Relaxed crystal structures

PbZrO3 (R-3), relaxed in HSE06+D3:
{"group": "R-3", "cell": {"a": 5.523, "c": 18.282}, "sites": [["Zr", "6c", 0, 0, 0.1635], ["Pb", "6c", 0, 0, 0.3794], ["O", "18f", -0.0038, 0.3613, 0.5611]]}

PbHfO3 (R-3), relaxed in HSE06+D3:
{"group": "R-3", "cell": {"a": 5.49, "c": 18.571}, "sites": [["Hf", "6c", 0, 0, 0.1646], ["Pb", "6c", 0, 0, 0.3808], ["O", "18f", -0.0028, 0.3614, 0.5601]]}
